Relaxed crystal structures

BaGeN2 (I-42d), relaxed in r2SCAN+rVV10:
{"group": "I-42d", "cell": {"a": 5.813, "c": 7.382}, "sites": [["Ba", "4a", 0, 0, 0], ["Ge", "4b", 0, 0, 0.5], ["N", "8d", 0.3711, 0.25, 0.125]]}

SrGeP2 (I-42d), relaxed in r2SCAN+rVV10:
{"group": "I-42d", "cell": {"a": 6.956, "c": 7.911}, "sites": [["Sr", "4a", 0, 0, 0], ["Ge", "4b", 0, 0, 0.5], ["P", "8d", 0.3325, 0.25, 0.125]]}
